Relaxed crystal structures

TiCrAs2 (P-3m1), relaxed in r2SCAN:
{"group": "P-3m1", "cell": {"a": 3.618, "c": 6.014}, "sites": [["Ti", "1a", 0, 0, 0], ["Cr", "1b", 0, 0, 0.5], ["As", "2d", "1/3", "2/3", 0.2593]]}

TiCrAs (P4/nmm), relaxed in r2SCAN:
{"group": "P4/nmm", "origin": 1, "cell": {"a": 3.654, "c": 6.722}, "sites": [["Cr", "2a", 0, 0, 0], ["Ti", "2c", 0, 0.5, 0.3492], ["As", "2c", 0, 0.5, 0.7329]]}

TiMnAs (P4/nmm), relaxed in r2SCAN:
{"group": "P4/nmm", "origin": 1, "cell": {"a": 3.633, "c": 6.568}, "sites": [["Mn", "2a", 0, 0, 0], ["Ti", "2c", 0, 0.5, 0.3441], ["As", "2c", 0, 0.5, 0.7383]]}

Ti2VMnAs2 (P-4m2), relaxed in r2SCAN:
{"group": "P-4m2", "cell": {"a": 3.625, "c": 6.774}, "sites": [["V", "1a", 0, 0, 0], ["Mn", "1b", 0.5, 0.5, 0], ["Ti", "2g", 0, 0.5, 0.3497], ["As", "2g", 0, 0.5, 0.7321]]}

TiVAs2 (P-3m1), relaxed in r2SCAN:
{"group": "P-3m1", "cell": {"a": 3.62, "c": 6.083}, "sites": [["Ti", "1a", 0, 0, 0], ["V", "1b", 0, 0, 0.5], ["As", "2d", "1/3", "2/3", 0.2526]]}

TiVAs2 (P-3m1), relaxed in PBEsol:
{"group": "P-3m1", "cell": {"a": 3.406, "c": 6.347}, "sites": [["Ti", "1a", 0, 0, 0], ["V", "1b", 0, 0, 0.5], ["As", "2d", "1/3", "2/3", 0.2581]]}

TiFeAs (P4/nmm), relaxed in r2SCAN:
{"group": "P4/nmm", "origin": 1, "cell": {"a": 3.603, "c": 6.619}, "sites": [["Fe", "2a", 0, 0, 0], ["Ti", "2c", 0, 0.5, 0.348], ["As", "2c", 0, 0.5, 0.738]]}

TiFeAs (I4/mmm), relaxed in r2SCAN:
{"group": "I4/mmm", "cell": {"a": 3.637, "c": 13.08}, "sites": [["Fe", "4c", 0, 0.5, 0], ["Ti", "4e", 0, 0, 0.3333], ["As", "4e", 0, 0, 0.1369]]}

Ti2VFeAs2 (Immm), relaxed in r2SCAN:
{"group": "Immm", "cell": {"a": 3.663, "b": 3.675, "c": 13.051}, "sites": [["Fe", "2b", 0, 0.5, 0.5], ["V", "2d", 0.5, 0, 0.5], ["Ti", "4i", 0, 0, 0.3347], ["As", "4i", 0, 0, 0.136]]}

Ti2FeCoAs2 (Immm), relaxed in r2SCAN:
{"group": "Immm", "cell": {"a": 3.762, "b": 3.564, "c": 12.747}, "sites": [["Fe", "2b", 0, 0.5, 0.5], ["Co", "2d", 0.5, 0, 0.5], ["Ti", "4i", 0, 0, 0.3373], ["As", "4i", 0, 0, 0.1355]]}

TiCrAs (I4/mmm), relaxed in r2SCAN:
{"group": "I4/mmm", "cell": {"a": 3.66, "c": 13.472}, "sites": [["Cr", "4c", 0, 0.5, 0], ["Ti", "4e", 0, 0, 0.3257], ["As", "4e", 0, 0, 0.1346]]}

TiFeAs (P4/nmm), relaxed in PBEsol:
{"group": "P4/nmm", "origin": 1, "cell": {"a": 3.63, "c": 6.118}, "sites": [["Fe", "2a", 0, 0, 0], ["Ti", "2c", 0, 0.5, 0.3228], ["As", "2c", 0, 0.5, 0.7494]]}
